Relaxed structures: Fm-3m YN(100) on Fd-3m C(100)

1 cell of YN(100) on 2 of C(100), with [01-1] along [001]; the film is strained by +3.0% and +3.0% in the plane and −1.1% along its normal. The learned potential PET-MAD placed the film on the substrate, for up to three pairs of terminations. DFT then relaxed up to 6 Å on each side of the interface, with the rest of the substrate held and the rest of the film rigid, and the same atoms of each slab alone.

The interface (32 C, 4 H, 10 N and 10 Y atoms), relaxed in r2SCAN+rVV10:
56
Lattice="2.5165 2.5165 0 -2.5165 2.5165 0 0 0 51.84" pbc="T T F"
H -0.246 1.26 6.66
H -0.246 3.776 6.66
H 1.155 1.256 7.425
H 1.155 3.772 7.425
C 0.148 1.259 7.677
C 0.149 3.776 7.677
C -0.005 2.517 8.512
C 2.511 2.517 8.512
C -1.26 2.517 9.411
C 1.256 2.517 9.411
C -1.258 1.258 10.294
C -1.258 3.774 10.294
C 0 1.258 11.182
C 0 3.774 11.182
C 0 0 12.068
C 0 2.516 12.068
C -1.258 2.517 12.958
C 1.258 2.517 12.958
C -1.258 1.258 13.848
C 1.258 1.258 13.848
C 0 1.258 14.737
C 0 3.775 14.737
C 0 0 15.627
C 0 2.516 15.627
C -1.258 2.517 16.517
C 1.258 2.517 16.517
C -1.252 3.775 17.406
C 1.251 3.775 17.406
C -0.001 1.258 18.268
C -0.001 3.775 18.322
C -0.001 0.086 19.192
C -0.001 2.43 19.192
C -1.26 2.516 20.129
C 1.256 2.517 20.129
C -0.71 3.775 20.812
C 0.708 3.775 20.817
N 0.063 1.258 23.636
Y 0.043 3.773 23.563
Y 0.048 1.257 25.944
N 0.05 3.774 25.939
N 0.049 1.257 28.352
Y 0.049 3.774 28.352
Y 0.049 1.257 30.768
N 0.049 3.774 30.768
N 0.049 1.257 33.184
Y 0.049 3.774 33.184
Y 0.049 1.257 35.599
N 0.049 3.774 35.599
N 0.049 1.257 38.015
Y 0.049 3.774 38.015
Y 0.049 1.257 40.431
N 0.049 3.774 40.431
N 0.044 1.256 42.87
Y 0.053 3.773 42.854
Y 0.049 1.253 45.191
N 0.045 3.77 45.166

The strained slab of Fm-3m YN(100) alone (10 N and 10 Y atoms), relaxed in r2SCAN+rVV10:
20
Lattice="2.5165 2.5165 0 -2.5165 2.5165 0 0 0 35.84" pbc="T T F"
Y 0.035 3.774 7.127
N 0.02 1.265 7.163
N 0.029 3.778 9.447
Y 0.033 1.259 9.466
N 0.031 1.261 11.881
Y 0.031 3.778 11.881
Y 0.031 1.261 14.297
N 0.031 3.778 14.297
N 0.031 1.261 16.713
Y 0.031 3.778 16.713
Y 0.031 1.261 19.128
N 0.031 3.778 19.128
N 0.031 1.261 21.544
Y 0.031 3.778 21.544
Y 0.031 1.261 23.96
N 0.031 3.778 23.96
N 0.026 1.26 26.399
Y 0.035 3.777 26.384
Y 0.031 1.257 28.72
N 0.027 3.774 28.696
